Relaxed structures from a DFT study of these cases:
- bulk wurtzite AlN; stress-free
- bulk bcc Mo; stress-free
- a shorted capacitor of wurtzite AlN (0001) between Mo(110) electrodes; 6 cation planes thick, bcc Mo strained to fit the film, abrupt single-domain model

They can include metastable forms, forms that only their symmetry keeps from distorting, and reference structures, such as a clean host or a free molecule. Many lattices were held, and may come from another functional. Learned potentials proposed many of the starting structures, and made any amorphous part.

A periodic stack of film and electrode (30 Al, 30 Mo and 30 N atoms), relaxed in r2SCAN+rVV10 with its third lattice vector free:
90
Lattice="0 5.3705 0 -7.7517 2.6853 0 3.6874 -2.4446 26.4829" pbc="T T T"
Al -6.139 5.346 0.005
Al -7.684 7.997 0.015
N 0.065 -0.017 1.887
N -1.496 2.642 1.859
N -4.579 2.682 1.858
N -6.129 5.337 1.901
N -3.021 5.344 1.866
Al -1.484 0.868 2.486
Al 0.064 3.545 2.461
Al -6.127 3.557 2.483
Al -3.031 3.556 2.471
Al -4.581 6.25 2.454
N -1.482 0.869 4.367
N -6.131 3.55 4.367
N -3.031 3.557 4.358
N 0.064 3.554 4.353
N -4.578 6.245 4.35
Al -6.131 5.347 4.949
Al 0.07 -0.029 4.961
Al -4.58 2.659 4.961
Al -1.482 2.661 4.961
Al -3.035 5.347 4.961
N 0.073 -0.027 6.849
N -4.58 2.661 6.849
N -1.479 2.66 6.846
N -6.131 5.347 6.84
N -3.034 5.347 6.85
Al -1.478 0.869 7.444
Al -6.13 3.559 7.448
Al -3.028 3.555 7.447
Al 0.072 3.553 7.446
Al -4.587 6.243 7.449
N -1.475 0.868 9.33
N -6.128 3.563 9.342
N -3.023 3.554 9.333
N 0.071 3.551 9.333
N -4.592 6.248 9.341
Al 0.075 -0.032 9.933
Al -4.574 2.671 9.941
Al -1.474 2.655 9.939
Al -3.034 5.349 9.918
Al -6.14 5.35 9.953
N 0.078 -0.041 11.82
N -1.47 2.642 11.835
N -4.568 2.684 11.836
N -3.047 5.353 11.792
N 1.604 2.671 11.861
Al -1.494 0.825 12.445
Al 1.623 0.878 12.469
Al -2.994 3.579 12.461
Al 0.05 3.558 12.511
Al -4.597 6.263 12.451
Mo 1.302 2.551 14.97
Mo -1.393 4.372 15.045
Mo 1.236 -0.131 15.068
Mo -3.855 0.731 15.098
Mo -1.322 1.694 15.062
Mo -3.93 3.425 15.059
Mo -0.022 0.767 17.204
Mo -5.211 1.639 17.214
Mo -2.614 2.553 17.246
Mo -0.021 3.445 17.22
Mo -5.207 4.336 17.24
Mo -2.599 5.227 17.238
Mo -1.318 1.662 19.445
Mo 1.259 2.549 19.444
Mo -3.907 3.442 19.428
Mo -1.32 4.339 19.441
Mo 1.265 -0.139 19.46
Mo -3.904 0.756 19.461
Mo -2.619 5.233 21.647
Mo 2.564 -1.011 21.659
Mo -0.034 0.738 21.677
Mo 2.551 1.678 21.698
Mo -2.595 2.54 21.666
Mo -0.018 3.418 21.69
Mo 1.229 -0.091 23.833
Mo -1.406 1.589 23.844
Mo 1.304 2.505 23.831
Mo -3.9 3.538 23.845
Mo -1.273 4.205 23.84
Mo -3.934 0.881 23.863
N 2.2 -1.613 25.734
N -2.473 1.123 25.837
N 0.684 1.136 25.789
N -3.987 3.777 25.985
N -0.92 3.819 25.966
Al -0.901 0.24 26.438
Al 2.219 0.206 26.446
Al 0.637 2.918 26.468
